Relaxed surfaces of MnSnTi4O12 (Cmmm)

Miller indices refer to the conventional cell with roughly a = 6.5 Å, b = 6.5 Å, c = 9.0 Å. A slab's termination, or an adsorbate's site, needn't be the most stable one. Unless it was free, the lattice is the bulk crystal's, which may come from another functional.

A (100) slab (6 Mn, 72 O, 6 Sn and 24 Ti atoms), relaxed in r2SCAN+U:
108
Lattice="8.9991 0 0 0 13.0091 0 0 0 23.7795" pbc="T T F"
O 2.939 6.504 6.018
O 6.049 6.502 6.018
O 6.103 12.998 6.02
O 2.944 0 6.074
O 8.993 6.505 6.123
O 0.002 0 6.161
Ti 1.547 6.505 7.08
Ti 7.441 6.506 7.078
Ti 1.546 0.001 7.151
O 1.51 2.046 7.169
O 7.451 2.007 7.16
O 4.514 2.056 7.216
O 4.493 4.433 7.225
O 1.486 4.475 7.219
O 7.502 4.467 7.209
O 1.489 8.535 7.215
O 7.497 8.545 7.201
O 4.492 8.576 7.224
O 1.508 10.964 7.17
O 4.513 10.952 7.215
O 7.453 11.005 7.17
Mn 8.991 3.24 7.262
Sn 4.493 6.504 7.322
Mn 8.99 9.771 7.261
Sn 4.496 -0.001 7.361
Ti 7.679 0.002 7.37
Ti 2.932 3.252 7.509
Ti 6.044 3.264 7.514
Ti 6.043 9.745 7.513
Ti 2.93 9.755 7.508
O 2.924 0.001 8.696
O 6.054 0.001 8.689
O 8.983 0.002 8.72
O 2.924 6.504 8.675
O 6.062 6.505 8.673
O 8.992 6.506 8.752
O 2.915 3.246 9.329
O 6.065 3.255 9.332
O 2.915 9.762 9.329
O 6.064 9.751 9.332
O 8.987 3.238 9.384
O 8.987 9.769 9.381
Ti 6.023 0.004 10.64
Mn 8.981 -0.001 10.64
O 4.488 1.249 10.64
O 1.429 1.268 10.641
O 7.536 1.269 10.641
Ti 1.356 3.226 10.641
Ti 7.621 3.229 10.641
Sn 4.488 3.255 10.64
O 1.422 5.234 10.641
O 7.561 5.237 10.64
O 4.49 5.258 10.639
Ti 2.936 6.5 10.639
Ti 6.053 6.508 10.639
Mn 8.991 6.504 10.639
O 4.491 7.75 10.64
O 1.422 7.773 10.639
O 7.561 7.771 10.639
Ti 1.356 9.772 10.638
Sn 4.488 9.753 10.639
Ti 7.62 9.788 10.638
O 1.428 11.739 10.639
O 7.536 11.74 10.638
O 4.486 11.759 10.638
Ti 2.917 13.003 10.64
O 8.987 3.239 11.898
O 6.064 3.257 11.947
O 2.915 9.763 11.949
O 6.065 9.753 11.946
O 8.987 9.769 11.895
O 2.915 3.245 11.95
O 8.992 6.502 12.527
O 2.925 -0.001 12.584
O 2.925 6.504 12.603
O 6.063 6.503 12.605
O 6.053 13.006 12.59
O 8.983 13.006 12.559
Ti 2.93 3.252 13.771
Ti 6.042 3.264 13.766
Ti 6.045 9.745 13.764
Ti 2.932 9.755 13.77
Sn 4.496 0 13.919
Ti 7.68 13.007 13.909
Mn 8.989 3.236 14.019
Sn 4.493 6.504 13.957
Mn 8.992 9.767 14.016
O 1.508 2.044 14.109
O 7.452 2.002 14.11
O 4.513 2.056 14.062
O 4.492 4.433 14.055
O 1.488 4.473 14.064
O 7.497 4.463 14.08
O 1.486 8.533 14.059
O 7.502 8.54 14.068
O 4.493 8.576 14.054
O 1.511 10.962 14.11
O 4.515 10.952 14.065
O 7.452 11.001 14.117
Ti 1.546 13.007 14.129
Ti 1.547 6.502 14.198
Ti 7.441 6.502 14.201
O 0.002 13.007 15.118
O 2.944 0 15.206
O 8.994 6.504 15.156
O 6.104 0.01 15.26
O 2.939 6.505 15.261
O 6.049 6.506 15.261

A (100) slab with H added as an adsorbate (1 H, 6 Mn, 72 O, 6 Sn and 24 Ti atoms, net moment 1 μB), relaxed in r2SCAN+U with the first 36 atoms held:
109
Lattice="8.9991 0 0 0 13.0091 0 0 0 23.7795" pbc="T T F"
O 2.939 6.504 6.018
O 6.049 6.502 6.018
O 6.103 12.998 6.02
O 2.944 0 6.074
O 8.993 6.505 6.123
O 0.002 0 6.161
Ti 1.547 6.505 7.08
Ti 7.441 6.506 7.078
Ti 1.546 0.001 7.151
O 1.51 2.046 7.169
O 7.451 2.007 7.16
O 4.514 2.056 7.216
O 4.493 4.433 7.225
O 1.486 4.475 7.219
O 7.502 4.467 7.209
O 1.489 8.535 7.215
O 7.497 8.545 7.201
O 4.492 8.576 7.224
O 1.508 10.964 7.17
O 4.513 10.952 7.215
O 7.453 11.005 7.17
Mn 8.991 3.24 7.262
Sn 4.493 6.504 7.322
Mn 8.99 9.771 7.261
Sn 4.496 -0.001 7.361
Ti 7.679 0.002 7.37
Ti 2.932 3.252 7.509
Ti 6.044 3.264 7.514
Ti 6.043 9.745 7.513
Ti 2.93 9.755 7.508
O 2.924 0.001 8.696
O 6.054 0.001 8.689
O 8.983 0.002 8.72
O 2.924 6.504 8.675
O 6.062 6.505 8.673
O 8.992 6.506 8.752
O 2.916 3.245 9.328
O 6.065 3.256 9.331
O 2.917 9.768 9.327
O 6.065 9.756 9.331
O 8.987 3.238 9.379
O 8.986 9.777 9.375
Ti 6.021 0.013 10.639
Mn 8.978 0.004 10.639
O 4.492 1.25 10.643
O 1.425 1.27 10.639
O 7.532 1.269 10.643
Ti 1.358 3.227 10.639
Ti 7.623 3.243 10.636
Sn 4.489 3.257 10.637
O 1.423 5.236 10.639
O 7.561 5.239 10.64
O 4.491 5.26 10.639
Ti 2.938 6.497 10.641
Ti 6.051 6.518 10.64
Mn 8.992 6.506 10.638
O 1.421 7.775 10.629
O 4.492 7.752 10.631
O 7.564 7.772 10.631
Ti 1.357 9.765 10.631
Sn 4.489 9.756 10.638
Ti 7.621 9.791 10.636
O 1.426 11.744 10.647
O 7.534 11.744 10.648
O 4.486 11.763 10.648
Ti 2.912 13 10.649
O 2.915 3.245 11.945
O 8.989 3.246 11.891
O 6.066 3.255 11.94
O 6.067 9.748 11.939
O 2.912 9.757 11.94
O 8.991 9.759 11.886
O 8.994 6.511 12.526
O 2.916 0.017 12.594
O 6.052 -0.001 12.62
O 8.976 0.014 12.572
O 2.927 6.515 12.6
O 6.064 6.514 12.602
Ti 2.934 3.261 13.767
Ti 6.052 3.271 13.755
Ti 2.938 9.758 13.761
Ti 6.052 9.77 13.757
Sn 4.488 0.009 13.937
Ti 7.667 0.006 13.903
Mn 8.994 3.256 14.008
O 4.496 4.444 14.042
Sn 4.494 6.515 13.959
Mn 8.997 9.766 14.001
O 4.5 10.957 14.025
Ti 1.536 0.006 14.143
O 7.473 2.03 14.104
O 1.511 2.053 14.116
O 4.509 2.071 14.078
O 1.495 4.486 14.058
O 7.496 4.481 14.067
O 1.488 8.534 14.06
O 7.497 8.544 14.075
O 4.497 8.583 14.057
O 1.514 10.97 14.102
O 7.487 10.992 14.057
Ti 1.548 6.511 14.2
Ti 7.439 6.517 14.202
O 8.982 0.006 15.131
O 2.937 0.006 15.227
O 8.993 6.507 15.159
O 2.94 6.51 15.264
O 6.049 6.507 15.266
O 6.071 12.953 15.259
H 6.047 0.515 16.03

A (100) slab with H added as an adsorbate (1 H, 6 Mn, 72 O, 6 Sn and 24 Ti atoms, net moment 1 μB), relaxed in r2SCAN+U with the first 36 atoms held:
109
Lattice="8.9991 0 0 0 13.0091 0 0 0 23.7795" pbc="T T F"
O 2.939 6.504 6.018
O 6.049 6.502 6.018
O 6.103 12.998 6.02
O 2.944 0 6.074
O 8.993 6.505 6.123
O 0.002 0 6.161
Ti 1.547 6.505 7.08
Ti 7.441 6.506 7.078
Ti 1.546 0.001 7.151
O 1.51 2.046 7.169
O 7.451 2.007 7.16
O 4.514 2.056 7.216
O 4.493 4.433 7.225
O 1.486 4.475 7.219
O 7.502 4.467 7.209
O 1.489 8.535 7.215
O 7.497 8.545 7.201
O 4.492 8.576 7.224
O 1.508 10.964 7.17
O 4.513 10.952 7.215
O 7.453 11.005 7.17
Mn 8.991 3.24 7.262
Sn 4.493 6.504 7.322
Mn 8.99 9.771 7.261
Sn 4.496 -0.001 7.361
Ti 7.679 0.002 7.37
Ti 2.932 3.252 7.509
Ti 6.044 3.264 7.514
Ti 6.043 9.745 7.513
Ti 2.93 9.755 7.508
O 2.924 0.001 8.696
O 6.054 0.001 8.689
O 8.983 0.002 8.72
O 2.924 6.504 8.675
O 6.062 6.505 8.673
O 8.992 6.506 8.752
O 2.915 3.243 9.327
O 6.064 3.254 9.332
O 2.914 9.767 9.326
O 6.065 9.757 9.332
O 8.983 3.236 9.379
O 8.981 9.776 9.377
Mn 8.982 0 10.589
O 4.486 1.249 10.646
Ti 1.353 3.245 10.634
Sn 4.488 3.254 10.64
Ti 7.619 3.261 10.642
O 1.431 5.237 10.634
O 7.557 5.239 10.634
O 4.487 5.259 10.635
Ti 2.941 6.499 10.599
Ti 6.058 6.514 10.614
O 1.432 7.774 10.625
O 4.487 7.751 10.629
O 7.557 7.775 10.626
Ti 1.353 9.752 10.628
Sn 4.488 9.757 10.636
Ti 7.619 9.764 10.645
Ti 6.03 0.008 10.689
O 1.415 1.265 10.653
O 7.552 1.267 10.654
Mn 8.994 6.507 10.685
O 1.416 11.743 10.654
O 7.55 11.743 10.659
O 4.485 11.761 10.651
Ti 2.927 13.004 10.68
O 2.907 3.245 11.937
O 6.064 3.255 11.943
O 8.988 3.265 11.888
O 6.061 9.748 11.947
O 8.991 9.737 11.889
O 2.908 9.755 11.936
O 8.985 0.007 12.532
O 2.928 0.007 12.612
O 6.034 0.007 12.609
O 2.911 6.51 12.601
O 6.07 6.518 12.576
O 8.996 6.519 12.568
Ti 2.924 3.261 13.757
Ti 6.038 3.255 13.766
Ti 2.924 9.772 13.752
Ti 6.043 9.769 13.768
Ti 1.321 6.506 13.916
Sn 4.486 6.512 13.898
Sn 4.481 0.009 13.994
Mn 8.979 3.261 14.001
O 4.472 4.454 14.013
Mn 8.982 9.757 14.006
O 1.483 2.041 14.078
O 7.485 2.032 14.059
O 4.479 2.08 14.068
O 1.49 4.49 14.059
O 7.463 4.467 14.107
Ti 7.43 6.511 14.136
O 1.506 8.533 14.11
O 4.467 8.572 14.059
O 7.464 8.557 14.116
O 4.479 10.945 14.056
O 1.477 10.983 14.062
O 7.489 10.988 14.05
Ti 1.517 0.011 14.195
Ti 7.454 0.009 14.187
O 8.993 6.514 15.123
O 8.982 0.003 15.175
O 2.912 6.45 15.245
O 6.027 6.511 15.21
O 2.911 0 15.265
O 6.056 0 15.257
H 2.939 7.029 16.011

A (100) slab with H added as an adsorbate (1 H, 6 Mn, 72 O, 6 Sn and 24 Ti atoms, net moment 1 μB), relaxed in r2SCAN+U with the first 36 atoms held:
109
Lattice="8.9991 0 0 0 13.0091 0 0 0 23.7795" pbc="T T F"
O 2.939 6.504 6.018
O 6.049 6.502 6.018
O 6.103 12.998 6.02
O 2.944 0 6.074
O 8.993 6.505 6.123
O 0.002 0 6.161
Ti 1.547 6.505 7.08
Ti 7.441 6.506 7.078
Ti 1.546 0.001 7.151
O 1.51 2.046 7.169
O 7.451 2.007 7.16
O 4.514 2.056 7.216
O 4.493 4.433 7.225
O 1.486 4.475 7.219
O 7.502 4.467 7.209
O 1.489 8.535 7.215
O 7.497 8.545 7.201
O 4.492 8.576 7.224
O 1.508 10.964 7.17
O 4.513 10.952 7.215
O 7.453 11.005 7.17
Mn 8.991 3.24 7.262
Sn 4.493 6.504 7.322
Mn 8.99 9.771 7.261
Sn 4.496 -0.001 7.361
Ti 7.679 0.002 7.37
Ti 2.932 3.252 7.509
Ti 6.044 3.264 7.514
Ti 6.043 9.745 7.513
Ti 2.93 9.755 7.508
O 2.924 0.001 8.696
O 6.054 0.001 8.689
O 8.983 0.002 8.72
O 2.924 6.504 8.675
O 6.062 6.505 8.673
O 8.992 6.506 8.752
O 2.915 3.238 9.329
O 6.064 3.249 9.332
O 2.913 9.767 9.327
O 6.064 9.755 9.332
O 8.986 3.228 9.385
O 8.984 9.773 9.384
O 7.542 1.265 10.649
Ti 1.355 3.247 10.64
Ti 7.619 3.241 10.643
Sn 4.487 3.252 10.642
O 1.425 5.23 10.624
O 7.549 5.233 10.629
O 4.487 5.255 10.624
Ti 2.926 6.499 10.605
Ti 6.046 6.506 10.601
O 1.425 7.775 10.627
O 4.489 7.751 10.629
O 7.548 7.773 10.636
Ti 1.353 9.751 10.638
Sn 4.487 9.754 10.639
Ti 7.619 9.771 10.646
O 7.542 11.739 10.643
Ti 2.925 13.005 10.628
Mn 8.989 13.006 10.642
Ti 6.046 0.001 10.655
O 4.487 1.245 10.654
O 1.438 1.265 10.657
Mn 8.984 6.501 10.683
O 1.44 11.739 10.655
O 4.483 11.76 10.653
O 8.985 3.262 11.899
O 2.912 9.743 11.948
O 8.986 9.748 11.9
O 6.062 3.248 11.952
O 2.913 3.261 11.951
O 6.059 9.764 11.954
O 2.928 0.004 12.635
O 2.913 6.5 12.569
O 6.059 6.496 12.577
O 8.989 6.497 12.556
O 6.062 12.998 12.603
O 8.993 12.998 12.577
Ti 2.92 3.238 13.771
Ti 6.036 3.242 13.772
Ti 2.92 9.742 13.765
Ti 6.034 9.764 13.772
Sn 4.491 6.498 13.889
Ti 7.663 6.496 13.916
Ti 1.316 13.004 13.894
Sn 4.494 13.005 13.941
Mn 8.981 3.258 14.016
Mn 8.982 9.737 14.019
O 1.482 2.022 14.057
O 7.475 2.048 14.114
O 4.48 2.06 14.057
O 4.505 4.443 14.074
O 1.503 4.452 14.115
O 7.447 4.501 14.116
Ti 1.549 6.492 14.12
O 1.497 8.543 14.11
O 7.445 8.497 14.106
O 4.504 8.556 14.061
O 4.471 10.935 14.083
O 7.477 10.948 14.122
O 1.495 10.974 14.086
Ti 7.455 13.004 14.145
O 8.997 6.5 15.111
O 0.004 12.999 15.134
O 2.947 6.504 15.195
O 6.094 6.52 15.247
O 6.049 13 15.228
O 2.902 0.058 15.251
H 2.915 12.604 16.093

A (100) slab with H added as an adsorbate (1 H, 6 Mn, 72 O, 6 Sn and 24 Ti atoms, net moment 1 μB), relaxed in r2SCAN+U with the first 36 atoms held:
109
Lattice="8.9991 0 0 0 13.0091 0 0 0 23.7795" pbc="T T F"
O 2.939 6.504 6.018
O 6.049 6.502 6.018
O 6.103 12.998 6.02
O 2.944 0 6.074
O 8.993 6.505 6.123
O 0.002 0 6.161
Ti 1.547 6.505 7.08
Ti 7.441 6.506 7.078
Ti 1.546 0.001 7.151
O 1.51 2.046 7.169
O 7.451 2.007 7.16
O 4.514 2.056 7.216
O 4.493 4.433 7.225
O 1.486 4.475 7.219
O 7.502 4.467 7.209
O 1.489 8.535 7.215
O 7.497 8.545 7.201
O 4.492 8.576 7.224
O 1.508 10.964 7.17
O 4.513 10.952 7.215
O 7.453 11.005 7.17
Mn 8.991 3.24 7.262
Sn 4.493 6.504 7.322
Mn 8.99 9.771 7.261
Sn 4.496 -0.001 7.361
Ti 7.679 0.002 7.37
Ti 2.932 3.252 7.509
Ti 6.044 3.264 7.514
Ti 6.043 9.745 7.513
Ti 2.93 9.755 7.508
O 2.924 0.001 8.696
O 6.054 0.001 8.689
O 8.983 0.002 8.72
O 2.924 6.504 8.675
O 6.062 6.505 8.673
O 8.992 6.506 8.752
O 2.915 3.237 9.329
O 6.064 3.247 9.332
O 2.914 9.763 9.328
O 6.065 9.753 9.332
O 8.986 3.225 9.385
O 8.984 9.768 9.385
Ti 1.354 3.245 10.641
Ti 7.62 3.237 10.643
Sn 4.488 3.25 10.642
O 1.425 5.228 10.622
O 7.549 5.231 10.627
O 4.488 5.254 10.623
Ti 2.926 6.498 10.604
Ti 6.047 6.502 10.6
O 4.488 7.749 10.632
O 1.425 7.772 10.63
O 7.548 7.771 10.639
Ti 1.354 9.75 10.637
Sn 4.488 9.752 10.638
Ti 7.619 9.766 10.646
O 1.439 11.736 10.649
O 7.542 11.735 10.641
O 4.484 11.757 10.648
Ti 2.927 13.004 10.628
Mn 8.989 13.002 10.64
O 4.487 1.244 10.657
O 1.438 1.262 10.659
O 7.541 1.262 10.653
Mn 8.984 6.499 10.684
Ti 6.046 13.006 10.656
O 8.986 3.26 11.899
O 2.914 9.744 11.949
O 8.988 9.748 11.901
O 6.062 3.249 11.952
O 2.914 3.263 11.951
O 6.059 9.762 11.956
O 2.912 6.486 12.57
O 6.058 6.483 12.578
O 8.986 6.486 12.557
O 2.927 12.998 12.63
O 6.059 12.981 12.603
O 8.992 12.984 12.575
Ti 2.922 3.227 13.77
Ti 6.037 3.229 13.771
Ti 2.923 9.728 13.765
Ti 6.037 9.752 13.774
Sn 4.489 6.483 13.887
Ti 7.662 6.484 13.917
Ti 1.313 12.994 13.893
Sn 4.49 12.99 13.942
O 4.479 2.046 14.048
Mn 8.982 3.243 14.017
Mn 8.983 9.726 14.02
O 1.487 2.006 14.053
O 7.477 2.035 14.106
O 1.499 4.437 14.117
O 4.504 4.428 14.078
O 7.447 4.487 14.118
Ti 1.546 6.478 14.119
O 1.496 8.531 14.105
O 4.503 8.542 14.059
O 7.442 8.484 14.104
O 4.47 10.922 14.096
O 7.479 10.934 14.123
O 1.504 10.966 14.102
Ti 7.452 12.992 14.145
O 8.996 6.49 15.111
O 0.002 12.99 15.132
O 2.944 6.492 15.193
O 6.046 12.989 15.225
O 2.905 0.044 15.263
O 6.089 6.502 15.25
H 2.917 12.479 16.032

A (100) slab with H added as an adsorbate (1 H, 6 Mn, 72 O, 6 Sn and 24 Ti atoms, net moment 1 μB), relaxed in r2SCAN+U with the first 36 atoms held:
109
Lattice="8.9991 0 0 0 13.0091 0 0 0 23.7795" pbc="T T F"
O 2.939 6.504 6.018
O 6.049 6.502 6.018
O 6.103 12.998 6.02
O 2.944 0 6.074
O 8.993 6.505 6.123
O 0.002 0 6.161
Ti 1.547 6.505 7.08
Ti 7.441 6.506 7.078
Ti 1.546 0.001 7.151
O 1.51 2.046 7.169
O 7.451 2.007 7.16
O 4.514 2.056 7.216
O 4.493 4.433 7.225
O 1.486 4.475 7.219
O 7.502 4.467 7.209
O 1.489 8.535 7.215
O 7.497 8.545 7.201
O 4.492 8.576 7.224
O 1.508 10.964 7.17
O 4.513 10.952 7.215
O 7.453 11.005 7.17
Mn 8.991 3.24 7.262
Sn 4.493 6.504 7.322
Mn 8.99 9.771 7.261
Sn 4.496 -0.001 7.361
Ti 7.679 0.002 7.37
Ti 2.932 3.252 7.509
Ti 6.044 3.264 7.514
Ti 6.043 9.745 7.513
Ti 2.93 9.755 7.508
O 2.924 0.001 8.696
O 6.054 0.001 8.689
O 8.983 0.002 8.72
O 2.924 6.504 8.675
O 6.062 6.505 8.673
O 8.992 6.506 8.752
O 2.916 3.248 9.329
O 6.065 3.258 9.331
O 2.915 9.763 9.329
O 6.065 9.752 9.331
O 8.988 3.242 9.385
O 8.99 9.77 9.384
Ti 6.023 0.004 10.639
Mn 8.982 0.001 10.639
O 1.43 1.27 10.641
O 4.489 1.25 10.64
O 7.537 1.27 10.64
Ti 1.358 3.243 10.643
Ti 7.623 3.232 10.641
Sn 4.489 3.256 10.641
O 1.427 5.235 10.639
O 7.548 5.239 10.642
O 4.492 5.26 10.639
Ti 2.923 6.503 10.612
Ti 6.052 6.507 10.597
O 1.426 7.777 10.632
O 4.494 7.75 10.637
O 7.547 7.772 10.637
Ti 1.358 9.763 10.646
Sn 4.488 9.754 10.639
Ti 7.623 9.783 10.637
O 1.431 11.739 10.645
O 7.536 11.74 10.642
O 4.488 11.759 10.642
Ti 2.911 13.008 10.64
Mn 8.985 6.506 10.687
O 8.989 3.244 11.899
O 6.066 3.252 11.947
O 6.066 9.754 11.946
O 8.986 9.76 11.9
O 2.917 3.248 11.954
O 2.92 9.755 11.958
O 2.932 0.006 12.588
O 6.057 0.003 12.596
O 8.985 0.004 12.559
O 2.913 6.517 12.582
O 6.069 6.503 12.616
O 8.984 6.516 12.573
Ti 2.937 3.254 13.776
Ti 6.051 3.275 13.764
Ti 2.936 9.764 13.78
Ti 6.053 9.76 13.76
Sn 4.5 0.009 13.924
Ti 7.684 0.009 13.907
Sn 4.492 6.512 13.904
Ti 7.661 6.505 13.917
Mn 0.001 3.243 14.016
O 4.506 4.448 14.036
Mn 8.998 9.768 14.021
Ti 1.55 0.004 14.127
O 1.512 2.043 14.102
O 7.461 2.012 14.115
O 4.523 2.067 14.084
O 1.511 4.465 14.101
O 7.502 4.476 14.07
Ti 1.545 6.507 14.131
O 7.486 8.541 14.111
O 1.511 8.555 14.112
O 4.514 8.576 14.08
O 1.513 10.973 14.098
O 4.523 10.958 14.08
O 7.464 11.006 14.115
O 0.007 0.003 15.119
O 8.987 6.511 15.126
O 2.947 0.003 15.21
O 6.07 6.448 15.247
O 2.949 6.51 15.209
O 6.109 0.011 15.265
H 6.044 7 16.032

A (100) slab (6 Mn, 72 O, 6 Sn and 24 Ti atoms), relaxed in r2SCAN+U with the first 36 atoms held:
108
Lattice="8.9991 0 0 0 13.0091 0 0 0 23.7795" pbc="T T F"
O 2.939 6.504 6.018
O 6.049 6.502 6.018
O 6.103 12.998 6.02
O 2.944 0 6.074
O 8.993 6.505 6.123
O 0.002 0 6.161
Ti 1.547 6.505 7.08
Ti 7.441 6.506 7.078
Ti 1.546 0.001 7.151
O 1.51 2.046 7.169
O 7.451 2.007 7.16
O 4.514 2.056 7.216
O 4.493 4.433 7.225
O 1.486 4.475 7.219
O 7.502 4.467 7.209
O 1.489 8.535 7.215
O 7.497 8.545 7.201
O 4.492 8.576 7.224
O 1.508 10.964 7.17
O 4.513 10.952 7.215
O 7.453 11.005 7.17
Mn 8.991 3.24 7.262
Sn 4.493 6.504 7.322
Mn 8.99 9.771 7.261
Sn 4.496 -0.001 7.361
Ti 7.679 0.002 7.37
Ti 2.932 3.252 7.509
Ti 6.044 3.264 7.514
Ti 6.043 9.745 7.513
Ti 2.93 9.755 7.508
O 2.924 0.001 8.696
O 6.054 0.001 8.689
O 8.983 0.002 8.72
O 2.924 6.504 8.675
O 6.062 6.505 8.673
O 8.992 6.506 8.752
O 2.914 3.243 9.33
O 6.066 3.253 9.334
O 2.913 9.764 9.329
O 6.065 9.753 9.333
O 8.984 3.235 9.391
O 8.983 9.77 9.388
Ti 6.043 0.001 10.647
Mn 8.987 -0.001 10.64
O 4.487 1.249 10.646
O 1.436 1.269 10.65
O 7.54 1.269 10.646
Ti 1.355 3.241 10.643
Ti 7.621 3.239 10.65
Sn 4.489 3.253 10.642
O 1.425 5.232 10.629
O 7.548 5.233 10.637
O 4.488 5.256 10.629
Ti 2.922 6.501 10.604
Ti 6.047 6.506 10.599
O 1.425 7.775 10.629
O 4.488 7.751 10.631
O 7.547 7.774 10.638
Ti 1.354 9.761 10.642
Sn 4.487 9.754 10.64
Ti 7.619 9.771 10.648
O 1.435 11.738 10.647
O 7.54 11.739 10.643
O 4.486 11.759 10.643
Ti 2.928 13.005 10.63
Mn 8.985 6.503 10.684
O 8.99 3.253 11.909
O 8.989 9.755 11.907
O 6.059 3.247 11.961
O 2.917 3.264 11.958
O 2.914 9.746 11.957
O 6.058 9.766 11.96
O 2.912 6.502 12.573
O 6.059 6.502 12.582
O 8.987 6.502 12.561
O 2.926 13.007 12.601
O 6.05 13.006 12.591
O 8.987 13.005 12.563
Ti 6.043 3.241 13.78
Ti 2.934 3.264 13.777
Ti 2.93 9.743 13.776
Ti 6.039 9.771 13.778
Sn 4.483 -0.001 13.927
Sn 4.491 6.505 13.887
Ti 7.662 6.501 13.916
Ti 1.303 13.002 13.9
Mn 8.99 3.247 14.031
Mn 8.984 9.75 14.03
O 1.525 2.004 14.107
O 4.468 2.061 14.084
O 7.481 2.052 14.112
O 1.496 4.449 14.117
O 4.509 4.446 14.076
O 7.451 4.498 14.118
Ti 1.543 6.5 14.12
O 7.448 8.507 14.11
O 1.494 8.555 14.115
O 4.506 8.563 14.069
O 4.465 10.948 14.087
O 1.521 11 14.109
O 7.479 10.953 14.116
Ti 7.442 13.007 14.129
O 8.983 -0.001 15.119
O 8.995 6.504 15.112
O 6.042 -0.001 15.206
O 2.945 6.506 15.19
O 6.09 6.516 15.249
O 2.875 0.016 15.267
